Relaxed structures: Pnma BaI2(101) on Fm-3m CsF(110)

2 cells of BaI2(101) on 6 of CsF(110), with [010] along [1-1-1]; the film is strained by +4.8% and −2.5% in the plane and −0.9% along its normal. The learned potential PET-MAD placed the film on the substrate, for up to three pairs of terminations. DFT then relaxed up to 6 Å on each side of the interface, with the rest of the substrate held and the rest of the film rigid, and the same atoms of each slab alone.

The interface (24 Ba, 54 Cs, 54 F and 48 I atoms), relaxed in r2SCAN+rVV10:
180
Lattice="8.4155 5.9507 0 -8.4155 11.9013 0 0 0 51.84" pbc="T T F"
Cs -0.001 0.001 6.554
Cs -4.209 5.952 6.554
Cs -0.002 5.952 6.554
Cs 4.206 5.952 6.554
Cs -4.209 11.903 6.554
Cs -0.002 11.903 6.554
F 0.012 2.971 6.753
F -4.196 8.922 6.753
F 0.012 8.922 6.753
F 4.22 8.922 6.753
F -4.196 14.873 6.753
F 0.012 14.873 6.753
F -2.111 5.956 8.52
F 2.097 5.956 8.52
F 6.305 5.956 8.52
F -6.319 11.907 8.52
F -2.111 11.907 8.52
F 2.097 11.907 8.52
Cs -2.091 2.983 8.67
Cs 2.116 2.983 8.67
Cs -6.299 8.933 8.67
Cs -2.091 8.933 8.67
Cs 2.116 8.933 8.67
Cs -2.091 14.884 8.67
F 0.003 2.975 10.82
Cs -0.013 5.95 10.762
Cs 4.195 5.95 10.762
Cs 8.403 5.95 10.762
F -4.205 8.925 10.82
F 0.003 8.925 10.82
F 4.211 8.925 10.82
Cs -4.221 11.901 10.762
Cs -0.013 11.901 10.762
Cs 4.195 11.901 10.762
F -4.205 14.876 10.82
F 0.003 14.876 10.82
Cs -2.104 2.975 12.898
Cs 2.104 2.975 12.898
F -2.104 5.951 12.898
F 2.104 5.951 12.898
F 6.312 5.951 12.898
Cs -6.312 8.926 12.898
Cs -2.104 8.926 12.898
Cs 2.104 8.926 12.898
F -6.312 11.901 12.898
F -2.104 11.901 12.898
F 2.104 11.901 12.898
Cs -2.104 14.877 12.898
Cs 0 0 15.002
F 0 2.975 15.002
F 4.208 2.975 15.002
Cs -4.208 5.951 15.002
Cs 0 5.951 15.002
Cs 4.208 5.951 15.002
F -4.208 8.926 15.002
F 0 8.926 15.002
F 4.208 8.926 15.002
Cs -4.208 11.901 15.002
Cs 0 11.901 15.002
F 0 14.877 15.002
Cs -2.104 2.975 17.105
Cs 2.104 2.975 17.105
F -2.104 5.951 17.105
F 2.104 5.951 17.105
F 6.312 5.951 17.105
Cs -6.312 8.926 17.105
Cs -2.104 8.926 17.105
Cs 2.104 8.926 17.105
F -6.312 11.901 17.105
F -2.104 11.901 17.105
F 2.104 11.901 17.105
Cs -2.104 14.877 17.105
F -0.036 2.993 19.066
Cs -0.04 5.954 19.174
F 4.095 8.939 19.171
Cs -4.206 11.888 19.231
Cs -0.008 11.926 19.193
F -4.032 14.834 19.16
Cs 4.279 5.913 19.297
Cs -8.389 11.893 19.288
Cs 4.182 11.915 19.261
F 0.157 14.874 19.306
F -4.209 8.925 19.428
F -0.199 8.938 19.355
Cs 2.162 2.95 21.03
F 2.11 5.935 21.23
Cs 6.267 8.898 21.198
Cs 2.074 8.812 21.254
F -2.139 6.106 21.43
F -6.343 11.782 21.445
F 2.022 11.77 21.364
F -2.063 11.949 21.352
Cs -1.904 14.999 21.446
F 6.369 5.988 21.466
Cs -2.209 9.007 21.47
Cs 2.061 14.802 21.612
F 0.1 2.933 22.864
F 4.178 3.257 22.902
F 4.163 8.704 23.022
Cs 0.123 5.607 23.186
Cs -4.249 12.438 23.309
Cs -0.043 11.812 23.409
Cs 4.196 11.477 23.478
Cs -0.12 0.332 23.683
Cs 4.304 5.909 23.747
F 0.065 15.12 23.815
F 2.269 13.295 24.334
F -2.388 10.262 24.359
I 1.645 8.043 25.619
I -1.761 4.078 25.919
Ba 0.977 14.425 26.011
I -2.46 13.961 26.36
I -6.033 11.52 26.526
Ba -2.665 10.457 26.725
I 6.284 6.349 27.422
I 2.188 3.618 27.482
I -3.949 7.334 27.452
I 0.554 11.231 27.656
Ba 3.966 9.511 27.91
Ba -0.029 6.157 27.996
Ba 5.11 3.788 29.429
Ba 0.774 0.964 29.451
I 0.511 14.961 29.609
I -3.66 11.797 29.817
I 2.747 7.071 30.12
I -1.527 4.009 30.22
I -1.225 8.361 30.389
I 3.011 11.276 30.692
Ba -4.61 8.646 31.223
Ba -0.403 11.621 31.223
I 2.327 3.291 31.601
I 6.535 6.267 31.601
I -6.498 11.321 32.566
I -2.29 14.296 32.566
Ba 0.435 5.963 32.944
Ba 4.643 8.939 32.944
I -2.994 6.36 33.538
I 1.214 9.335 33.538
I -2.79 10.539 34.127
I 1.418 13.514 34.127
I -0.526 2.868 34.502
I 3.682 5.843 34.502
Ba -4.992 13.652 34.613
Ba -0.784 16.627 34.613
Ba -4.157 8 36.332
Ba 0.051 10.975 36.332
I -0.206 6.876 36.443
I 4.001 9.851 36.443
I -6.357 11.115 36.823
I -2.149 14.09 36.823
I 2.264 3.385 37.407
I 6.471 6.36 37.407
Ba -1.17 3.78 38.002
Ba 3.038 6.755 38.002
I -2.648 10.327 38.379
I 1.56 13.302 38.379
I -3.057 6.455 39.344
I 1.151 9.43 39.344
Ba -4.54 12.999 39.723
Ba -0.332 15.974 39.723
I 0.506 1.409 40.495
I 4.714 4.384 40.495
I 0.671 5.646 40.759
I 4.879 8.621 40.759
I -5.346 9.685 41.167
I -1.138 12.66 41.167
Ba -1.469 8.666 41.503
Ba 2.739 11.642 41.503
Ba -0.892 3.389 43.144
Ba 3.316 6.364 43.144
I -5.011 13.671 43.441
I -0.804 16.647 43.441
I -2.89 6.215 43.47
I 1.318 9.19 43.47
Ba -5.915 10.484 44.293
Ba -1.708 13.459 44.293
I -2.568 10.218 44.82
I 1.64 13.193 44.82
I 1.204 4.894 45.277
I 5.411 7.869 45.277

The strained slab of Pnma BaI2(101) alone (24 Ba and 48 I atoms), relaxed in r2SCAN+rVV10:
72
Lattice="8.4155 5.9507 0 -8.4155 11.9013 0 0 0 33.6" pbc="T T F"
I -2.029 5.059 7.034
I 2.131 7.99 7.035
I -6.432 11.525 7.476
I -2.518 14.293 7.48
Ba -3.102 10.966 7.947
Ba 0.831 14.331 7.857
I 2.158 3.533 8.807
I 6.364 6.51 8.78
I -4.349 7.95 8.927
I 0.158 11.136 8.924
Ba 4.359 9.357 9.147
Ba 0.214 6.293 9.189
Ba 0.768 1.029 10.76
Ba 4.98 4.007 10.76
I -3.774 11.925 11.062
I 0.357 15.009 11.065
I -1.411 4.094 11.518
I 2.821 7.085 11.519
I -1.243 8.344 11.708
I 2.992 11.28 11.834
Ba -4.616 8.651 12.537
Ba -0.408 11.627 12.537
I 2.321 3.297 12.915
I 6.529 6.272 12.915
I -6.503 11.326 13.88
I -2.296 14.302 13.88
Ba 0.43 5.969 14.258
Ba 4.637 8.944 14.258
I -2.999 6.365 14.852
I 1.209 9.341 14.852
I -2.796 10.544 15.441
I 1.412 13.52 15.441
I -0.531 2.873 15.816
I 3.676 5.848 15.816
Ba -4.997 13.657 15.927
Ba -0.79 16.633 15.927
Ba -4.162 8.005 17.646
Ba 0.046 10.98 17.646
I -0.212 6.882 17.758
I 3.996 9.857 17.758
I -6.363 11.12 18.137
I -2.155 14.096 18.137
I 2.258 3.39 18.721
I 6.466 6.365 18.721
Ba -1.175 3.785 19.316
Ba 3.032 6.761 19.316
I -2.654 10.332 19.694
I 1.554 13.307 19.694
I -3.063 6.46 20.659
I 1.145 9.436 20.659
Ba -4.545 13.004 21.037
Ba -0.337 15.979 21.037
I 0.5 1.414 21.81
I 4.708 4.39 21.81
I 0.666 5.651 22.073
I 4.873 8.626 22.073
I -5.351 9.69 22.481
I -1.144 12.665 22.481
Ba -1.474 8.672 22.817
Ba 2.734 11.647 22.817
Ba -0.898 3.394 24.458
Ba 3.31 6.37 24.458
I -2.896 6.22 24.785
I 1.312 9.195 24.785
I -5.017 13.677 24.755
I -0.809 16.652 24.755
Ba -5.921 10.489 25.608
Ba -1.713 13.464 25.608
I -2.573 10.223 26.135
I 1.635 13.198 26.135
I 1.198 4.899 26.591
I 5.406 7.874 26.591

The interface (24 Ba, 54 Cs, 54 F and 48 I atoms), relaxed in r2SCAN+rVV10:
180
Lattice="8.4155 5.9507 0 -8.4155 11.9013 0 0 0 53.76" pbc="T T F"
Cs -0.001 0.001 7.156
Cs -4.209 5.952 7.156
Cs -0.002 5.952 7.156
Cs 4.206 5.952 7.156
Cs -4.209 11.903 7.156
Cs -0.002 11.903 7.156
F 0.012 2.971 7.355
F -4.196 8.922 7.355
F 0.012 8.922 7.355
F 4.22 8.922 7.355
F -4.196 14.873 7.355
F 0.012 14.873 7.355
F -2.111 5.956 9.122
F 2.097 5.956 9.122
F 6.305 5.956 9.122
F -6.319 11.907 9.122
F -2.111 11.907 9.122
F 2.097 11.907 9.122
Cs -2.091 2.983 9.272
Cs 2.116 2.983 9.272
Cs -6.299 8.933 9.272
Cs -2.091 8.933 9.272
Cs 2.116 8.933 9.272
Cs -2.091 14.884 9.272
F 0.003 2.975 11.422
Cs -0.013 5.95 11.364
Cs 4.195 5.95 11.364
Cs 8.403 5.95 11.364
F -4.205 8.925 11.422
F 0.003 8.925 11.422
F 4.211 8.925 11.422
Cs -4.221 11.901 11.364
Cs -0.013 11.901 11.364
Cs 4.195 11.901 11.364
F -4.205 14.876 11.422
F 0.003 14.876 11.422
Cs -2.104 2.975 13.5
Cs 2.104 2.975 13.5
F -2.104 5.951 13.5
F 2.104 5.951 13.5
F 6.312 5.951 13.5
Cs -6.312 8.926 13.5
Cs -2.104 8.926 13.5
Cs 2.104 8.926 13.5
F -6.312 11.901 13.5
F -2.104 11.901 13.5
F 2.104 11.901 13.5
Cs -2.104 14.877 13.5
Cs 0 0 15.604
F 0 2.975 15.604
F 4.208 2.975 15.604
Cs -4.208 5.951 15.604
Cs 0 5.951 15.604
Cs 4.208 5.951 15.604
F -4.208 8.926 15.604
F 0 8.926 15.604
F 4.208 8.926 15.604
Cs -4.208 11.901 15.604
Cs 0 11.901 15.604
F 0 14.877 15.604
Cs -2.104 2.975 17.708
Cs 2.104 2.975 17.708
F -2.104 5.951 17.708
F 2.104 5.951 17.708
F 6.312 5.951 17.708
Cs -6.312 8.926 17.708
Cs -2.104 8.926 17.708
Cs 2.104 8.926 17.708
F -6.312 11.901 17.708
F -2.104 11.901 17.708
F 2.104 11.901 17.708
Cs -2.104 14.877 17.708
F -0.036 3.005 19.662
Cs -0.042 5.973 19.787
F 4.094 8.938 19.781
Cs -4.207 11.868 19.838
Cs -0.015 11.929 19.798
F -4.035 14.816 19.757
Cs 4.272 5.912 19.895
Cs -8.392 11.897 19.881
Cs 4.196 11.907 19.865
F 0.16 14.88 19.906
F -4.194 8.907 20.047
F -0.205 8.953 19.963
Cs 2.155 2.948 21.613
F 2.111 5.935 21.826
Cs 6.285 8.903 21.801
Cs 2.065 8.81 21.868
F 6.354 5.983 22.041
F -6.347 11.769 22.044
F 2.018 11.776 21.953
F -2.081 11.95 21.961
Cs -1.923 14.99 22.025
F -2.074 6.103 22.062
Cs -2.197 9.007 22.106
Cs 2.064 14.794 22.208
F 0.114 2.845 23.479
F 4.161 3.31 23.486
F 4.176 8.723 23.611
Cs 0.202 5.519 23.837
Cs -4.286 12.493 23.924
Cs 4.189 11.501 24.033
Cs -0.053 11.831 24.021
Cs -0.156 0.249 24.253
Cs 4.296 5.945 24.363
F 0.052 15.058 24.402
F -2.439 10.351 24.992
F 2.268 13.289 24.968
I 1.627 8.128 26.196
I -1.834 4.252 26.568
Ba 0.972 14.446 26.626
I -2.497 14.09 26.963
I -6.129 11.606 27.137
Ba -2.755 10.592 27.348
I 6.194 6.501 28.04
I 2.125 3.737 28.073
I -4.057 7.493 28.122
I 0.479 11.282 28.278
Ba 3.896 9.636 28.535
Ba -0.067 6.309 28.622
Ba 5.045 3.908 30.036
Ba 0.695 1.096 30.061
I 0.428 15.065 30.217
I -3.74 11.937 30.431
I 2.677 7.203 30.748
I -1.593 4.149 30.834
I -1.3 8.486 31.021
I 2.935 11.401 31.316
Ba -4.686 8.774 31.837
Ba -0.478 11.749 31.837
I 2.251 3.419 32.215
I 6.459 6.394 32.215
I -6.573 11.449 33.18
I -2.366 14.424 33.18
Ba 0.36 6.091 33.558
Ba 4.567 9.066 33.558
I -3.069 6.488 34.152
I 1.139 9.463 34.152
I -2.866 10.667 34.741
I 1.342 13.642 34.741
I -0.601 2.995 35.116
I 3.606 5.971 35.116
Ba -5.067 13.779 35.227
Ba -0.86 16.755 35.227
Ba -4.232 8.127 36.946
Ba -0.025 11.103 36.946
I -0.282 7.004 37.057
I 3.926 9.979 37.057
I -6.433 11.243 37.437
I -2.225 14.218 37.437
I 2.188 3.512 38.021
I 6.396 6.488 38.021
Ba -1.245 3.908 38.616
Ba 2.962 6.883 38.616
I -2.724 10.454 38.993
I 1.484 13.43 38.993
I -3.133 6.583 39.958
I 1.075 9.558 39.958
Ba -4.615 13.127 40.337
Ba -0.407 16.102 40.337
I 0.383 1.603 40.847
I 4.59 4.579 40.847
I 0.622 5.722 41.59
I 4.83 8.697 41.59
I -5.539 9.983 41.919
I -1.332 12.958 41.919
Ba -1.615 8.889 42.201
Ba 2.593 11.865 42.201
I 3.062 2.292 43.644
I 7.27 5.268 43.644
Ba -0.749 3.188 43.657
Ba 3.459 6.164 43.657
I -2.843 6.162 44.114
I 1.365 9.138 44.114
Ba -6.374 11.163 45.069
Ba -2.166 14.138 45.069
I -2.923 10.746 45.24
I 1.285 13.722 45.24
I 0.246 1.817 46.59
I 4.453 4.792 46.59

The strained slab of Pnma BaI2(101) alone (24 Ba and 48 I atoms), relaxed in r2SCAN+rVV10:
72
Lattice="8.4155 5.9507 0 -8.4155 11.9013 0 0 0 33.6" pbc="T T F"
I -2.058 5.083 6.707
I 2.123 8.079 6.704
I -6.639 11.626 7.13
I -2.513 14.54 7.13
Ba 0.837 14.357 7.527
Ba -3.301 11.281 7.575
I 2.08 3.674 8.472
I 6.284 6.646 8.463
I -4.317 8.161 8.557
I -0.032 11.214 8.571
Ba 0.12 6.458 8.842
Ba 4.31 9.459 8.837
Ba 0.689 1.17 10.426
Ba 4.9 4.145 10.428
I -3.881 12.099 10.73
I 0.307 15.11 10.712
I -1.48 4.242 11.194
I 2.732 7.219 11.191
I -1.316 8.473 11.412
I 2.903 11.436 11.454
Ba -4.696 8.791 12.2
Ba -0.488 11.767 12.2
I 2.241 3.437 12.578
I 6.449 6.412 12.578
I -6.583 11.466 13.543
I -2.375 14.442 13.543
Ba 0.35 6.109 13.921
Ba 4.558 9.084 13.921
I -3.079 6.506 14.515
I 1.129 9.481 14.515
I -2.875 10.685 15.104
I 1.332 13.66 15.104
I -0.611 3.013 15.479
I 3.597 5.989 15.479
Ba -5.077 13.797 15.59
Ba -0.869 16.773 15.59
Ba -4.242 8.145 17.309
Ba -0.034 11.12 17.309
I -0.292 7.022 17.42
I 3.916 9.997 17.42
I -6.443 11.261 17.799
I -2.235 14.236 17.799
I 2.178 3.53 18.384
I 6.386 6.505 18.384
Ba -1.255 3.925 18.978
Ba 2.953 6.901 18.978
I -2.733 10.472 19.356
I 1.474 13.447 19.356
I -3.142 6.601 20.321
I 1.065 9.576 20.321
Ba -4.625 13.144 20.7
Ba -0.417 16.12 20.7
I 0.373 1.621 21.21
I 4.581 4.596 21.21
I 0.612 5.74 21.953
I 4.82 8.715 21.953
I -5.549 10.001 22.282
I -1.341 12.976 22.282
Ba -1.625 8.907 22.564
Ba 2.583 11.882 22.564
I 3.052 2.31 24.007
Ba -0.759 3.206 24.02
I 7.26 5.285 24.007
Ba 3.449 6.182 24.02
I -2.852 6.18 24.477
I 1.355 9.155 24.477
Ba -6.383 11.18 25.432
Ba -2.175 14.156 25.432
I -2.933 10.764 25.603
I 1.275 13.74 25.603
I 0.236 1.835 26.953
I 4.444 4.81 26.953

The interface (24 Ba, 54 Cs, 54 F and 48 I atoms), relaxed in r2SCAN+rVV10:
180
Lattice="8.4155 5.9507 0 -8.4155 11.9013 0 0 0 56" pbc="T T F"
Cs -0.001 0.001 6.671
Cs -4.209 5.952 6.671
Cs -0.002 5.952 6.671
Cs 4.206 5.952 6.671
Cs -4.209 11.903 6.671
Cs -0.002 11.903 6.671
F 0.012 2.971 6.87
F -4.196 8.922 6.87
F 0.012 8.922 6.87
F 4.22 8.922 6.87
F -4.196 14.873 6.87
F 0.012 14.873 6.87
F -2.111 5.956 8.637
F 2.097 5.956 8.637
F 6.305 5.956 8.637
F -6.319 11.907 8.637
F -2.111 11.907 8.637
F 2.097 11.907 8.637
Cs -2.091 2.983 8.788
Cs 2.116 2.983 8.788
Cs -6.299 8.933 8.788
Cs -2.091 8.933 8.788
Cs 2.116 8.933 8.788
Cs -2.091 14.884 8.788
F 0.003 2.975 10.937
Cs -0.013 5.95 10.879
Cs 4.195 5.95 10.879
Cs 8.403 5.95 10.879
F -4.205 8.925 10.937
F 0.003 8.925 10.937
F 4.211 8.925 10.937
Cs -4.221 11.901 10.879
Cs -0.013 11.901 10.879
Cs 4.195 11.901 10.879
F -4.205 14.876 10.937
F 0.003 14.876 10.937
Cs -2.104 2.975 13.015
Cs 2.104 2.975 13.015
F -2.104 5.951 13.015
F 2.104 5.951 13.015
F 6.312 5.951 13.015
Cs -6.312 8.926 13.015
Cs -2.104 8.926 13.015
Cs 2.104 8.926 13.015
F -6.312 11.901 13.015
F -2.104 11.901 13.015
F 2.104 11.901 13.015
Cs -2.104 14.877 13.015
Cs 0 0 15.119
F 0 2.975 15.119
F 4.208 2.975 15.119
Cs -4.208 5.951 15.119
Cs 0 5.951 15.119
Cs 4.208 5.951 15.119
F -4.208 8.926 15.119
F 0 8.926 15.119
F 4.208 8.926 15.119
Cs -4.208 11.901 15.119
Cs 0 11.901 15.119
F 0 14.877 15.119
Cs -2.104 2.975 17.223
Cs 2.104 2.975 17.223
F -2.104 5.951 17.223
F 2.104 5.951 17.223
F 6.312 5.951 17.223
Cs -6.312 8.926 17.223
Cs -2.104 8.926 17.223
Cs 2.104 8.926 17.223
F -6.312 11.901 17.223
F -2.104 11.901 17.223
F 2.104 11.901 17.223
Cs -2.104 14.877 17.223
F 0.003 2.958 19.283
Cs -0.003 5.939 19.316
Cs 4.225 5.953 19.326
F -4.226 8.935 19.279
F 0.006 8.911 19.28
F 4.219 8.931 19.284
Cs -4.212 11.9 19.348
Cs 4.187 11.902 19.334
F -4.193 14.871 19.282
F -0.004 14.86 19.284
Cs 0.005 17.839 19.343
Cs -0.009 11.887 19.354
Cs 2.121 2.947 21.444
Cs -2.122 8.926 21.434
Cs -2.089 2.964 21.483
F -2.152 5.944 21.498
F 2.137 5.927 21.486
Cs 2.128 8.917 21.466
Cs -2.092 14.856 21.473
Cs 2.081 14.856 21.473
F 6.352 5.933 21.556
F -6.313 11.877 21.583
F -2.11 11.894 21.593
F 2.053 11.888 21.579
F -0.017 8.982 23.328
F 0.056 2.972 23.38
Cs -0.004 5.994 23.391
F 4.233 8.835 23.404
F -4.216 8.89 23.375
F -4.207 14.786 23.403
F -0.009 14.9 23.427
Cs 0.005 0.022 23.544
Cs 4.206 5.862 23.468
Cs -4.214 11.846 23.54
Cs 4.196 11.879 23.501
Cs -0.021 11.895 23.581
I -1.983 4.396 26.381
I 2.106 7.488 26.4
Ba 4.784 8.182 28.329
Ba 0.624 5.181 28.354
I 0.166 1.386 28.565
I 4.365 4.408 28.562
I -5.79 9.834 29.331
I -1.588 12.803 29.299
Ba -5.016 13.199 30.169
Ba -0.812 16.173 30.165
I -2.474 5.121 30.4
I 1.734 8.09 30.414
I 1.454 4.039 31.54
I 5.655 7.032 31.525
Ba -4.31 7.73 31.912
Ba -0.101 10.701 31.908
I -3.483 11.037 32.447
I 0.713 14.002 32.445
I -7.475 12.198 33.029
I -3.264 15.179 33.023
I -1.071 7.61 33.392
I 3.137 10.585 33.392
Ba -1.329 3.518 33.503
Ba 2.878 6.493 33.503
Ba -4.702 12.742 35.223
Ba -0.494 15.717 35.223
I -4.959 8.643 35.334
I -0.752 11.619 35.334
I 1.513 3.956 35.713
I 5.721 6.931 35.713
I -2.49 5.152 36.298
I 1.718 8.127 36.298
Ba -1.715 8.522 36.892
Ba 2.493 11.498 36.892
I -7.401 12.094 37.27
I -3.193 15.069 37.27
I -3.602 11.197 38.235
I 0.606 14.173 38.235
Ba -0.877 2.865 38.613
Ba 3.331 5.84 38.613
I -0.098 6.237 39.207
I 4.11 9.212 39.207
I -4.102 7.44 39.796
I 0.106 10.416 39.796
I 2.37 2.744 40.171
I 6.578 5.72 40.171
Ba -6.304 10.553 40.282
Ba -2.096 13.528 40.282
Ba -1.261 7.876 42.001
Ba 2.947 10.851 42.001
I -1.519 3.777 42.112
I 2.689 6.753 42.112
I -3.462 10.992 42.492
I 0.746 13.967 42.492
I -7.501 12.239 43.047
I -3.293 15.214 43.047
Ba 1.713 3.667 43.562
Ba 5.92 6.643 43.562
I -3.991 7.277 43.994
I 0.216 10.252 43.994
I -0.098 6.229 45.153
I 4.11 9.204 45.153
Ba -5.932 10.033 45.295
Ba -1.724 13.008 45.295
I -5.167 13.415 46.128
I -0.959 16.39 46.128
I -2.728 9.969 46.902
I 1.48 12.944 46.902
Ba -3.193 6.136 47.231
Ba 1.015 9.112 47.231
I -0.661 7.028 49.284
I 3.547 10.003 49.284

The strained slab of Pnma BaI2(101) alone (24 Ba and 48 I atoms), relaxed in r2SCAN+rVV10:
72
Lattice="8.4155 5.9507 0 -8.4155 11.9013 0 0 0 38.4" pbc="T T F"
I -1.891 4.273 7.709
I 2.317 7.251 7.71
Ba 0.643 5.154 9.726
Ba 4.849 8.132 9.731
I 0.207 1.353 10.058
I 4.413 4.328 10.058
I -5.765 9.793 10.791
I -1.56 12.766 10.792
Ba -4.998 13.171 11.636
Ba -0.788 16.143 11.629
I -2.459 5.102 11.782
I 1.75 8.079 11.782
I 1.46 4.036 12.961
I 5.669 7.009 12.963
Ba -4.282 7.689 13.338
Ba -0.075 10.665 13.338
I -3.462 10.992 13.897
I 0.745 13.969 13.895
I -7.454 12.177 14.47
I -3.248 15.149 14.469
I -1.044 7.572 14.822
I 3.164 10.547 14.822
Ba -1.302 3.479 14.932
Ba 2.906 6.455 14.932
Ba -4.675 12.704 16.652
Ba -0.467 15.679 16.652
I -4.932 8.605 16.763
I -0.725 11.58 16.763
I 1.54 3.918 17.142
I 5.748 6.893 17.142
I -2.462 5.114 17.727
I 1.745 8.089 17.727
Ba -1.688 8.484 18.321
Ba 2.52 11.459 18.321
I -7.374 12.056 18.699
I -3.166 15.031 18.699
I -3.575 11.159 19.664
I 0.633 14.134 19.664
Ba -0.85 2.826 20.042
Ba 3.358 5.802 20.042
I -0.071 6.198 20.636
I 4.137 9.174 20.636
I -4.075 7.402 21.225
I 0.132 10.377 21.225
I 2.397 2.706 21.6
I 6.605 5.681 21.6
Ba -6.277 10.515 21.711
Ba -2.069 13.49 21.711
Ba -1.234 7.838 23.43
Ba 2.974 10.813 23.43
I -1.492 3.739 23.542
I 2.716 6.714 23.542
I -3.435 10.953 23.921
I 0.773 13.928 23.921
I -7.474 12.2 24.476
I -3.266 15.175 24.476
Ba 1.74 3.629 24.991
Ba 5.947 6.604 24.991
I -3.965 7.239 25.423
I 0.243 10.214 25.423
I -0.071 6.191 26.582
I 4.137 9.166 26.582
Ba -5.905 9.995 26.725
Ba -1.697 12.97 26.725
I -5.14 13.377 27.557
I -0.932 16.352 27.557
I -2.701 9.931 28.331
I 1.507 12.906 28.331
Ba -3.166 6.098 28.66
Ba 1.042 9.073 28.66
I -0.634 6.99 30.713
I 3.574 9.965 30.713
